Relaxed crystal structures

Bi2O5 (C2/c), no spin, relaxed in r2SCAN:
{"group": "C2/c", "cell": {"a": 13.462, "b": 5.035, "c": 5.748, "beta": 104.54}, "sites": [["Bi", "8f", 0.1373, 0.2578, 0.2732], ["O", "4e", 0, 0.0664, 0.25], ["O", "8f", 0.0972, 0.4063, 0.9338], ["O", "8f", 0.2965, 0.4191, 0.3784]]}

Sb2O3 (Fd-3m), no spin, relaxed in r2SCAN:
{"group": "Fd-3m", "origin": 1, "cell": {"a": 11.299}, "sites": [["Sb", "32e", 0.8866, 0.8866, 0.8866], ["O", "48f", 0.1843, 0, 0]]}
